Relaxed structures from a DFT study of these cases:
- a Se vacancy with added H near the interface of amorphous HfO2 on monolayer WSe2
- a Se vacancy near the interface of amorphous HfO2 on monolayer WSe2

They can include metastable forms and reference structures, such as a clean host or a free molecule. Learned potentials proposed many of the starting structures, and made any amorphous part.

A periodic cell (H9Hf50O104Se31W16, net moment 1 μB), relaxed in HSE06+D3(BJ):
210
Lattice="13.1978 0 0 0 11.4296 0 0 0 20.1295" pbc="T T T"
Se 8.654 0.647 1.487
Se 5.283 0.651 1.484
Se 6.888 3.482 1.533
Se 6.967 9.205 1.516
Se 1.959 0.631 1.595
Se 11.912 0.644 1.604
Se 0.326 3.508 1.589
Se 3.606 3.479 1.583
Se 10.268 3.494 1.561
Se 1.977 6.377 1.623
Se 5.232 6.361 1.577
Se 8.587 6.365 1.55
Se 11.902 6.36 1.587
Se 0.342 9.221 1.615
Se 10.267 9.223 1.586
Se 3.584 9.286 1.607
W 6.972 11.14 3.079
W 1.976 2.536 3.244
W 5.214 2.474 3.185
W 8.574 2.533 3.163
W 11.881 2.547 3.248
W 3.616 5.381 3.243
W 6.919 5.397 3.178
W 10.235 5.402 3.208
W 5.276 8.321 3.18
W 8.587 8.276 3.201
W 10.235 11.133 3.227
W 3.666 11.234 3.211
W 0.325 5.408 3.254
W 1.992 8.291 3.272
W 11.889 8.257 3.251
W 0.342 11.121 3.283
H 4.858 0.921 4.21
Se 8.512 0.656 4.832
Se 6.908 3.443 4.789
Se 5.288 6.393 4.808
Se 8.56 6.351 4.834
Se 6.915 9.302 4.812
Se 2.027 0.661 4.918
Se 11.864 0.65 4.912
Se 3.633 3.446 4.89
Se 0.324 3.504 4.902
Se 10.189 3.497 4.857
Se 11.859 6.347 4.901
Se 1.979 6.359 4.898
Se 0.332 9.209 4.928
Se 10.219 9.222 4.881
Se 3.689 9.313 4.869
H 5.836 6.707 7.049
H 2.862 5.741 7.163
O 5.489 3.444 7.295
H 8.524 7.062 7.329
H 0.415 0.359 7.54
O 3.566 6.113 7.703
O 0.189 10.859 7.695
O 0.988 2.089 7.771
O 11.006 2.537 7.82
O 6.158 6.354 7.886
O 8.447 7.736 8.012
Hf 5.997 1.777 8.186
O 2.866 9.392 8.202
O 4.072 0.975 8.277
O 7.998 1.381 8.488
O 13.13 5.046 8.496
Hf 12.73 3.168 8.612
O 1.082 7.681 8.556
Hf 5.026 4.752 8.729
O 11.978 8.639 8.924
O 6.069 11.168 8.972
Hf 2.436 1.902 9.088
O 3.216 3.806 9.14
O 10.724 6.39 9.056
Hf 3.026 7.538 9.129
Hf 0.693 9.658 9.106
Hf 9.97 2.043 9.35
Hf 10.055 8.25 9.335
Hf 4.112 10.494 9.294
O 5.044 8.541 9.352
Hf 6.869 7.506 9.49
O 8.807 3.756 9.636
Hf 12.785 6.692 9.574
O 9.906 11.249 9.713
O 5.843 2.954 9.755
O 2.148 11.405 9.811
O 8.165 9.209 9.872
Hf 7.851 11.237 9.902
O 11.827 1.347 10.216
O 0.89 2.937 10.224
O 6.513 5.533 10.178
O 4.096 6.046 10.227
O 11.332 3.639 10.329
Hf 9.966 5.19 10.624
O 1.664 6.237 10.615
O 2.289 9.035 10.627
O 8.849 7.042 10.748
O 13.093 10.576 10.915
Hf 2.409 4.362 11.005
O 8.406 1.45 11.114
O 3.225 2.126 11.118
Hf 7.36 3.316 11.062
O 13.158 8.019 11.211
O 10.535 9 11.239
Hf 11.21 11.134 11.307
O 11.616 6.068 11.414
O 4.318 10.768 11.36
O 6.431 7.858 11.591
O 7.103 10.504 11.705
Hf 12.683 2.645 11.791
Hf 1.728 10.971 11.845
Hf 5.268 6.078 11.903
O 8.896 4.343 12.145
Hf 1.755 7.73 12.143
Hf 8.497 8.768 12.092
O 6.315 1.91 12.327
Hf 4.406 1.293 12.439
O 0.922 4.209 12.39
O 3.813 4.679 12.389
O 6.391 4.462 12.521
O 3.862 7.806 12.47
O 0.777 1.222 12.65
Hf 5.321 9.378 12.607
O 11.27 1.271 12.662
Hf 11.743 7.65 12.677
O 9.393 10.655 12.908
Hf 7.665 0.521 13.157
O 1.408 9.471 13.175
O 11.802 3.703 13.317
O 2.967 0.171 13.356
O 9.785 8.07 13.546
O 0.472 7.047 13.585
O 5.619 11.293 13.626
O 7.196 8.946 13.718
O 11.986 9.478 13.739
O 8.601 2.251 13.81
O 3.693 2.477 13.995
Hf 7.875 4.224 13.958
Hf 0.041 5.021 14.117
O 8.016 6.221 14.136
O 5.275 6.306 14.069
Hf 10.574 2.386 14.232
O 11.457 6.19 14.165
Hf 4.292 4.359 14.431
Hf 1.874 1.523 14.466
O 2.725 5.611 14.586
O 4.86 9.001 14.625
O 0.666 3.09 14.835
Hf 10.306 9.972 14.791
O 6.248 3.859 15.078
Hf 6.662 7.55 15.091
Hf 0.392 9.348 15.128
O 7.674 0.012 15.151
O 10.449 0.58 15.162
O 9.626 4.254 15.165
Hf 9.777 6.483 15.192
Hf 3.548 7.305 15.248
O 1.212 11.247 15.451
Hf 5.624 10.759 15.576
O 2.204 8.673 15.782
O 10.213 8.311 16.007
O 11.484 2.595 16.113
O 13.158 5.142 16.129
O 11.962 10.192 16.158
O 5.222 7.119 16.417
O 2.277 2.08 16.481
O 4.225 3.986 16.537
O 7.963 6.896 16.466
O 6.659 9.39 16.626
O 6.053 1.148 16.7
O 13.134 7.876 16.672
O 4.011 11.099 16.819
O 8.111 2.865 16.907
Hf 0.224 3.208 16.904
Hf 8.245 0.784 17.02
O 9.566 10.64 17.041
Hf 11.399 0.566 17.079
Hf 6.175 3.379 17.074
O 10.168 5.828 17.135
O 2.982 6.576 17.058
Hf 10.094 3.722 17.28
Hf 1.923 0.143 17.409
O 0.065 1.174 17.593
Hf 12.421 6.167 17.834
Hf 1.729 7.994 17.821
Hf 10.631 8.978 17.878
O 9.951 1.656 17.957
O 6.456 5.13 18.035
Hf 3.189 3.115 18.084
O 11.903 4.13 18.144
Hf 4.727 6.445 18.218
Hf 8.139 6.407 18.33
O 1.386 9.933 18.287
O 1.398 3.751 18.378
Hf 5.041 0.51 18.455
O 7.28 0.03 18.604
Hf 6.985 9.406 18.595
O 5.195 2.586 18.669
O 8.813 8.392 18.673
O 3.086 1.132 18.796
O 11.583 10.62 18.763
O 0.816 6.611 18.864
O 6.434 7.46 18.927
O 11.362 7.499 18.853
O 8.986 4.564 18.952
O 3.622 8.035 18.962
H 12.503 10.48 19.027
O 3.597 4.964 19.147
H 2.683 5.287 19.239
H 4.108 8.872 19.178
O 5.193 10.079 19.173
H 8.459 3.98 19.505

A periodic cell (H9Hf50O104Se31W16, charge -1), relaxed in HSE06+D3(BJ):
210
Lattice="13.1978 0 0 0 11.4296 0 0 0 20.1295" pbc="T T T"
Se 5.22 0.642 1.427
Se 1.882 0.642 1.545
Se 8.631 0.644 1.474
Se 6.901 3.502 1.498
Se 10.283 3.513 1.53
Se 8.559 6.385 1.536
Se 11.874 0.643 1.595
Se 3.634 3.428 1.615
Se 0.326 3.503 1.575
Se 1.959 6.344 1.607
Se 5.216 6.349 1.566
Se 11.89 6.36 1.578
Se 0.309 9.205 1.591
Se 3.553 9.217 1.56
Se 10.237 9.229 1.58
Se 6.931 9.293 1.558
W 8.599 2.551 3.129
W 3.576 11.164 3.129
W 6.927 11.342 3.097
W 5.398 2.404 3.165
W 1.942 2.495 3.232
W 11.874 2.556 3.23
W 0.312 5.394 3.244
W 3.607 5.371 3.223
W 6.911 5.393 3.169
W 10.216 5.413 3.19
W 1.962 8.266 3.246
W 5.23 8.31 3.165
W 8.568 8.29 3.188
W 11.863 8.258 3.237
W 10.198 11.139 3.223
W 0.311 11.107 3.254
H 4.767 0.578 4.156
Se 3.696 3.379 4.817
Se 6.969 3.437 4.808
Se 10.194 3.512 4.836
Se 5.272 6.385 4.797
Se 8.54 6.365 4.822
Se 3.643 9.295 4.844
Se 6.878 9.382 4.753
Se 2.004 0.62 4.888
Se 8.508 0.722 4.854
Se 11.846 0.65 4.889
Se 0.32 3.491 4.894
Se 1.969 6.339 4.885
Se 11.841 6.346 4.884
Se 0.31 9.2 4.904
Se 10.19 9.224 4.874
H 2.955 5.827 7.031
H 5.875 6.685 7.029
O 5.501 3.449 7.292
H 8.521 7.09 7.302
H 0.424 0.346 7.507
O 3.576 6.115 7.71
O 0.185 10.857 7.701
O 0.998 2.08 7.767
O 11.002 2.542 7.812
O 6.178 6.347 7.881
O 8.451 7.742 8.008
Hf 6.008 1.772 8.159
O 2.865 9.388 8.207
O 4.083 0.971 8.276
O 8.004 1.378 8.487
O 13.128 5.032 8.511
Hf 12.736 3.151 8.598
O 1.083 7.674 8.553
Hf 5.032 4.749 8.717
O 11.979 8.636 8.923
O 6.077 11.165 8.968
Hf 2.446 1.896 9.079
O 3.228 3.797 9.142
O 10.726 6.385 9.056
Hf 3.027 7.531 9.12
Hf 0.701 9.654 9.097
Hf 9.971 2.043 9.338
Hf 10.058 8.245 9.329
O 5.051 8.539 9.348
Hf 4.12 10.49 9.291
Hf 6.873 7.503 9.482
O 8.807 3.754 9.634
Hf 12.788 6.686 9.571
O 5.855 2.941 9.742
O 9.907 11.252 9.704
O 2.157 11.401 9.808
O 8.17 9.208 9.876
Hf 7.851 11.237 9.902
O 11.847 1.342 10.181
O 0.899 2.932 10.216
O 6.514 5.53 10.175
O 4.099 6.047 10.221
O 11.328 3.629 10.328
Hf 9.968 5.184 10.623
O 1.667 6.232 10.613
O 2.29 9.031 10.629
O 8.853 7.038 10.745
O 13.098 10.569 10.907
Hf 2.415 4.358 10.995
O 8.401 1.445 11.114
O 3.232 2.116 11.117
Hf 7.358 3.309 11.057
O 13.159 8.012 11.208
O 10.538 9.003 11.234
Hf 11.218 11.136 11.283
O 11.618 6.059 11.413
O 4.326 10.761 11.358
O 6.434 7.855 11.59
O 7.102 10.501 11.707
Hf 12.69 2.643 11.774
Hf 1.73 10.961 11.841
Hf 5.272 6.075 11.899
O 8.898 4.335 12.144
Hf 1.76 7.726 12.14
Hf 8.501 8.765 12.089
O 6.314 1.907 12.334
Hf 4.408 1.283 12.438
O 0.927 4.199 12.381
O 3.82 4.671 12.381
O 6.395 4.459 12.515
O 3.866 7.802 12.474
O 0.773 1.212 12.642
O 11.258 1.281 12.618
Hf 5.328 9.373 12.612
Hf 11.748 7.642 12.675
O 9.388 10.646 12.912
Hf 7.664 0.514 13.164
O 1.407 9.462 13.17
O 11.805 3.699 13.303
O 2.966 0.162 13.352
O 9.79 8.059 13.538
O 0.474 7.03 13.571
O 5.618 11.284 13.634
O 7.204 8.939 13.721
O 8.608 2.242 13.811
O 11.993 9.459 13.75
O 3.691 2.469 13.991
Hf 7.875 4.216 13.956
Hf 0.044 5.013 14.108
O 8.014 6.213 14.14
O 5.28 6.299 14.066
Hf 10.583 2.381 14.215
O 11.459 6.182 14.163
Hf 4.292 4.35 14.426
Hf 1.87 1.514 14.462
O 2.725 5.602 14.57
O 4.872 8.992 14.63
O 0.658 3.076 14.821
Hf 10.307 9.961 14.79
O 10.534 0.56 15.106
O 6.246 3.846 15.071
Hf 6.666 7.545 15.101
Hf 0.394 9.334 15.135
O 7.671 0.025 15.157
O 9.623 4.248 15.158
Hf 9.779 6.476 15.191
Hf 3.554 7.294 15.238
O 1.205 11.243 15.444
Hf 5.622 10.751 15.592
O 2.22 8.669 15.764
O 10.197 8.303 16.008
O 11.477 2.594 16.102
O 13.162 5.126 16.116
O 11.964 10.158 16.184
O 5.223 7.107 16.415
O 2.269 2.078 16.473
O 4.219 3.979 16.531
O 7.963 6.876 16.474
O 13.16 7.838 16.629
O 6.049 1.139 16.717
O 6.656 9.391 16.65
O 4.003 11.103 16.812
O 8.101 2.86 16.904
Hf 0.22 3.196 16.896
Hf 8.226 0.778 17.042
O 2.98 6.554 17.039
O 9.565 10.651 16.974
Hf 11.399 0.561 17.052
Hf 6.167 3.374 17.073
O 10.188 5.82 17.12
Hf 10.089 3.719 17.27
Hf 1.921 0.134 17.402
O 0.058 1.164 17.583
Hf 12.417 6.16 17.811
Hf 1.73 7.975 17.804
O 9.945 1.646 17.933
Hf 10.598 8.988 17.881
O 6.448 5.123 18.031
Hf 3.18 3.115 18.089
O 11.901 4.12 18.13
Hf 4.716 6.429 18.216
Hf 8.119 6.407 18.346
O 1.388 9.914 18.251
O 1.388 3.747 18.368
Hf 5.028 0.515 18.476
O 7.274 0.019 18.626
Hf 6.952 9.4 18.644
O 5.187 2.591 18.664
O 8.794 8.395 18.668
O 3.074 1.132 18.787
O 0.808 6.601 18.846
O 11.377 7.518 18.817
O 11.508 10.647 18.766
O 8.984 4.568 18.936
O 6.419 7.447 18.932
O 3.615 8.024 18.927
O 3.591 4.954 19.142
O 5.151 10.069 19.149
H 12.394 10.531 19.127
H 4.088 8.863 19.161
H 2.682 5.275 19.278
H 8.489 3.993 19.528

A periodic cell (H9Hf50O104Se31W16, charge -1), relaxed in HSE06+D3(BJ):
210
Lattice="13.1978 0 0 0 11.4296 0 0 0 20.1295" pbc="T T T"
Se 5.265 0.633 1.423
Se 8.664 0.644 1.465
Se 6.866 3.446 1.539
Se 10.261 3.492 1.537
Se 8.576 6.359 1.527
Se 6.954 9.213 1.514
Se 1.917 0.627 1.555
Se 11.902 0.635 1.596
Se 0.305 3.509 1.566
Se 3.591 3.472 1.565
Se 5.224 6.347 1.568
Se 1.976 6.358 1.614
Se 11.896 6.353 1.577
Se 0.337 9.208 1.603
Se 10.263 9.212 1.569
Se 3.575 9.287 1.607
W 8.599 2.501 3.142
W 6.973 11.183 3.068
W 5.124 2.394 3.169
W 1.942 2.53 3.217
W 11.868 2.549 3.23
W 0.317 5.396 3.242
W 3.613 5.357 3.233
W 6.918 5.39 3.156
W 10.22 5.396 3.19
W 5.277 8.312 3.164
W 8.584 8.27 3.182
W 11.881 8.251 3.237
W 10.223 11.12 3.213
W 3.624 11.3 3.162
W 1.98 8.271 3.254
W 0.338 11.112 3.265
H 5.755 0.582 4.098
Se 6.872 3.398 4.735
Se 8.527 0.653 4.83
Se 10.179 3.494 4.841
Se 8.549 6.344 4.819
Se 5.29 6.381 4.792
Se 6.913 9.312 4.783
Se 3.676 9.351 4.822
Se 11.86 0.643 4.889
Se 2.025 0.673 4.91
Se 3.604 3.395 4.889
Se 0.307 3.495 4.888
Se 1.979 6.341 4.887
Se 11.847 6.339 4.883
Se 0.33 9.198 4.91
Se 10.21 9.21 4.867
H 2.947 5.841 7.029
H 5.882 6.683 7.022
O 5.479 3.458 7.292
H 8.516 7.104 7.297
H 0.413 0.358 7.507
O 3.57 6.127 7.709
O 0.181 10.867 7.698
O 0.988 2.092 7.77
O 10.995 2.55 7.814
O 6.175 6.352 7.881
O 8.445 7.754 8.005
Hf 5.998 1.785 8.158
O 2.858 9.399 8.205
O 4.075 0.982 8.277
O 7.996 1.39 8.484
O 13.12 5.044 8.511
Hf 12.726 3.163 8.6
O 1.075 7.684 8.553
Hf 5.022 4.76 8.718
O 11.973 8.647 8.922
O 6.069 11.175 8.962
Hf 2.437 1.907 9.08
O 3.217 3.809 9.143
O 10.719 6.397 9.056
Hf 3.02 7.542 9.118
Hf 0.693 9.665 9.096
Hf 9.963 2.054 9.34
Hf 10.051 8.257 9.327
O 5.045 8.55 9.345
Hf 4.113 10.5 9.288
Hf 6.866 7.513 9.48
O 8.799 3.765 9.632
Hf 12.78 6.697 9.571
O 5.847 2.953 9.74
O 9.899 11.261 9.704
O 2.149 11.411 9.807
O 8.162 9.218 9.873
Hf 7.843 11.247 9.897
O 11.836 1.351 10.185
O 0.889 2.942 10.217
O 6.505 5.54 10.176
O 4.091 6.06 10.22
O 11.32 3.639 10.329
Hf 9.96 5.195 10.621
O 1.657 6.242 10.612
O 2.281 9.041 10.628
O 8.844 7.048 10.743
O 13.089 10.579 10.906
Hf 2.404 4.368 10.996
O 8.394 1.456 11.11
O 3.223 2.127 11.116
Hf 7.35 3.321 11.055
O 13.151 8.021 11.21
O 10.531 9.011 11.233
Hf 11.209 11.145 11.286
O 11.61 6.069 11.412
O 4.32 10.771 11.354
O 6.427 7.865 11.586
O 7.096 10.511 11.703
Hf 12.681 2.651 11.776
Hf 1.722 10.97 11.839
Hf 5.264 6.086 11.897
O 8.889 4.347 12.142
Hf 1.752 7.735 12.139
Hf 8.493 8.775 12.087
O 6.307 1.917 12.329
Hf 4.401 1.293 12.435
O 0.918 4.208 12.383
O 3.811 4.683 12.378
O 6.386 4.468 12.516
O 3.858 7.812 12.471
O 0.766 1.221 12.641
O 11.253 1.288 12.624
Hf 5.32 9.382 12.608
Hf 11.739 7.651 12.676
O 9.383 10.656 12.909
Hf 7.658 0.525 13.158
O 1.401 9.472 13.17
O 2.959 0.171 13.349
O 11.796 3.708 13.304
O 9.781 8.071 13.54
O 0.468 7.041 13.574
O 5.612 11.295 13.629
O 7.195 8.949 13.716
O 11.986 9.469 13.748
O 8.601 2.253 13.807
O 3.685 2.479 13.987
Hf 7.869 4.226 13.955
Hf 0.035 5.022 14.109
O 8.01 6.223 14.138
O 5.274 6.31 14.065
Hf 10.575 2.389 14.218
O 11.451 6.192 14.163
Hf 4.287 4.36 14.423
Hf 1.864 1.523 14.46
O 2.721 5.612 14.571
O 4.862 9.003 14.625
O 0.651 3.084 14.822
Hf 10.3 9.968 14.79
O 10.515 0.57 15.113
O 6.241 3.855 15.069
Hf 6.661 7.556 15.098
Hf 0.388 9.341 15.134
O 7.665 0.032 15.15
O 9.618 4.257 15.159
Hf 9.772 6.483 15.193
Hf 3.548 7.305 15.238
O 1.2 11.25 15.442
Hf 5.616 10.761 15.586
O 2.214 8.679 15.767
O 10.2 8.308 16.008
O 11.471 2.601 16.103
O 13.154 5.135 16.116
O 11.96 10.169 16.18
O 5.217 7.121 16.414
O 2.265 2.083 16.47
O 4.214 3.985 16.524
O 7.956 6.886 16.47
O 13.155 7.849 16.635
O 6.656 9.394 16.631
O 6.044 1.145 16.713
O 3.999 11.108 16.811
O 8.097 2.865 16.896
Hf 0.213 3.204 16.896
Hf 8.225 0.785 17.033
O 2.977 6.568 17.041
O 9.559 10.652 16.978
Hf 11.395 0.567 17.054
Hf 6.163 3.381 17.07
O 10.17 5.826 17.128
Hf 10.082 3.723 17.275
Hf 1.919 0.14 17.399
O 0.054 1.171 17.581
Hf 12.415 6.166 17.816
Hf 1.726 7.984 17.809
O 9.939 1.652 17.934
Hf 10.599 8.992 17.88
O 6.443 5.131 18.024
Hf 3.177 3.119 18.079
O 11.895 4.128 18.131
Hf 4.714 6.441 18.216
Hf 8.12 6.406 18.342
O 1.383 9.924 18.255
O 1.384 3.751 18.366
Hf 5.028 0.518 18.474
O 7.274 0.021 18.614
Hf 6.957 9.403 18.62
O 5.178 2.597 18.659
O 8.796 8.396 18.664
O 3.072 1.137 18.786
O 0.808 6.604 18.847
O 11.375 7.523 18.82
O 11.51 10.652 18.763
O 8.972 4.563 18.939
O 6.42 7.453 18.925
O 3.607 8.026 18.945
O 3.582 4.964 19.131
O 5.16 10.07 19.142
H 12.399 10.537 19.119
H 4.08 8.862 19.186
H 2.672 5.287 19.253
H 8.478 3.997 19.542

A periodic cell (H9Hf50O104Se31W16, charge -2, net moment 1 μB), relaxed in HSE06+D3(BJ):
210
Lattice="13.1978 0 0 0 11.4296 0 0 0 20.1295" pbc="T T T"
Se 5.244 0.655 1.438
Se 8.68 0.655 1.448
Se 6.925 3.481 1.492
Se 10.285 3.513 1.528
Se 5.223 6.349 1.55
Se 8.576 6.373 1.514
Se 6.957 9.249 1.506
Se 1.895 0.659 1.559
Se 11.902 0.655 1.595
Se 0.319 3.521 1.573
Se 3.579 3.457 1.582
Se 1.967 6.37 1.61
Se 11.904 6.367 1.573
Se 0.331 9.224 1.594
Se 10.267 9.23 1.565
Se 3.571 9.256 1.574
W 6.979 11.239 3.032
W 8.623 2.522 3.126
W 6.921 5.388 3.143
W 5.268 8.314 3.147
W 1.925 2.528 3.235
W 5.271 2.46 3.152
W 11.878 2.571 3.229
W 0.316 5.408 3.245
W 3.609 5.379 3.214
W 10.227 5.416 3.181
W 1.983 8.289 3.249
W 8.584 8.281 3.161
W 11.884 8.263 3.231
W 10.222 11.14 3.205
W 3.594 11.213 3.156
W 0.326 11.122 3.262
H 4.723 0.842 4.126
Se 6.905 9.362 4.744
Se 8.502 0.677 4.824
Se 3.65 3.424 4.842
Se 6.943 3.422 4.763
Se 10.19 3.515 4.831
Se 5.293 6.387 4.775
Se 8.543 6.364 4.803
Se 3.685 9.315 4.837
Se 2.007 0.648 4.901
Se 11.849 0.661 4.886
Se 0.308 3.512 4.901
Se 1.984 6.359 4.878
Se 11.845 6.357 4.881
Se 0.326 9.21 4.905
Se 10.202 9.224 4.853
H 3.014 5.894 6.963
H 5.912 6.662 7.005
O 5.488 3.456 7.299
H 8.512 7.128 7.278
H 0.417 0.346 7.486
O 3.57 6.121 7.72
O 0.177 10.868 7.717
O 0.999 2.087 7.772
O 10.997 2.553 7.816
O 6.184 6.347 7.879
O 8.447 7.755 8.009
Hf 6.008 1.778 8.144
O 2.856 9.396 8.217
O 4.084 0.977 8.284
O 8.003 1.386 8.493
O 13.124 5.038 8.527
Hf 12.734 3.155 8.593
O 1.076 7.68 8.559
Hf 5.028 4.755 8.714
O 11.974 8.644 8.93
O 6.075 11.169 8.969
Hf 2.445 1.902 9.081
O 10.722 6.392 9.062
Hf 3.02 7.535 9.117
Hf 0.699 9.661 9.1
O 3.227 3.801 9.152
Hf 9.967 2.051 9.336
Hf 10.053 8.251 9.328
O 5.048 8.546 9.348
Hf 4.119 10.496 9.294
Hf 6.868 7.509 9.477
O 8.802 3.76 9.638
Hf 12.782 6.694 9.576
O 5.859 2.942 9.738
O 9.901 11.26 9.706
O 2.156 11.407 9.815
O 8.165 9.215 9.883
Hf 7.845 11.244 9.905
O 11.848 1.346 10.173
O 0.896 2.938 10.216
O 6.505 5.54 10.177
O 4.091 6.057 10.225
O 11.322 3.632 10.332
Hf 9.963 5.189 10.626
O 1.659 6.237 10.619
O 2.284 9.038 10.636
O 8.848 7.043 10.747
O 13.092 10.574 10.911
Hf 2.411 4.364 10.997
O 8.393 1.45 11.119
O 3.228 2.12 11.123
Hf 7.352 3.311 11.058
O 13.153 8.018 11.214
O 10.533 9.011 11.237
Hf 11.214 11.144 11.279
O 11.612 6.063 11.418
O 4.327 10.764 11.362
O 6.429 7.861 11.591
O 7.095 10.507 11.713
Hf 12.686 2.648 11.77
Hf 1.724 10.963 11.845
Hf 5.268 6.082 11.901
O 8.893 4.342 12.148
Hf 1.756 7.73 12.144
Hf 8.495 8.771 12.091
O 6.307 1.912 12.341
Hf 4.402 1.284 12.443
O 0.923 4.199 12.382
O 3.818 4.676 12.381
O 6.392 4.464 12.515
O 3.861 7.809 12.484
O 0.765 1.214 12.642
O 11.247 1.292 12.605
Hf 5.327 9.378 12.623
Hf 11.743 7.647 12.681
O 9.379 10.65 12.92
Hf 7.655 0.518 13.172
O 1.399 9.465 13.174
O 11.798 3.705 13.298
O 2.958 0.165 13.355
O 9.786 8.064 13.54
O 0.47 7.026 13.567
O 5.61 11.287 13.645
O 7.201 8.941 13.725
O 8.605 2.246 13.812
O 11.991 9.456 13.764
O 3.685 2.473 13.993
Hf 7.87 4.223 13.961
Hf 0.036 5.015 14.107
O 8.009 6.219 14.147
O 5.28 6.305 14.069
Hf 10.58 2.386 14.213
O 11.453 6.186 14.166
Hf 4.289 4.353 14.429
Hf 1.863 1.518 14.466
O 2.723 5.605 14.567
O 4.871 8.996 14.638
O 0.646 3.075 14.816
Hf 10.3 9.963 14.798
O 10.569 0.558 15.084
O 6.241 3.848 15.072
Hf 6.667 7.555 15.119
Hf 0.39 9.336 15.148
O 7.66 0.043 15.163
O 9.618 4.252 15.158
Hf 9.775 6.48 15.2
Hf 3.555 7.297 15.238
O 1.196 11.25 15.446
Hf 5.614 10.757 15.613
O 2.224 8.673 15.756
O 10.187 8.307 16.015
O 11.468 2.6 16.098
O 13.159 5.125 16.111
O 11.96 10.151 16.205
O 5.219 7.109 16.42
O 2.259 2.084 16.472
O 4.21 3.978 16.528
O 7.961 6.868 16.485
O 13.169 7.827 16.612
O 6.04 1.141 16.738
O 6.655 9.395 16.655
O 3.993 11.11 16.821
O 8.091 2.863 16.897
Hf 0.213 3.196 16.896
O 9.557 10.662 16.939
Hf 11.395 0.566 17.045
O 2.978 6.556 17.034
Hf 8.215 0.783 17.054
Hf 6.159 3.379 17.08
O 10.2 5.821 17.117
Hf 10.081 3.723 17.273
Hf 1.92 0.138 17.406
O 0.049 1.168 17.583
Hf 12.413 6.159 17.806
Hf 1.727 7.971 17.802
O 9.936 1.651 17.921
Hf 10.581 9.001 17.892
O 6.436 5.128 18.032
Hf 3.171 3.123 18.096
O 11.896 4.119 18.126
Hf 4.708 6.436 18.226
O 1.389 9.911 18.229
O 1.377 3.754 18.363
Hf 8.104 6.408 18.368
Hf 5.02 0.526 18.511
O 7.272 0.02 18.637
O 5.174 2.606 18.666
O 8.786 8.397 18.663
Hf 6.944 9.407 18.671
O 3.064 1.142 18.788
O 0.804 6.597 18.837
O 11.388 7.537 18.799
O 11.439 10.682 18.772
O 8.975 4.569 18.928
O 6.41 7.451 18.926
O 3.602 8.027 18.924
O 3.578 4.963 19.133
O 5.138 10.069 19.141
H 4.066 8.864 19.18
H 2.674 5.286 19.298
H 12.261 10.618 19.267
H 8.515 4.013 19.569
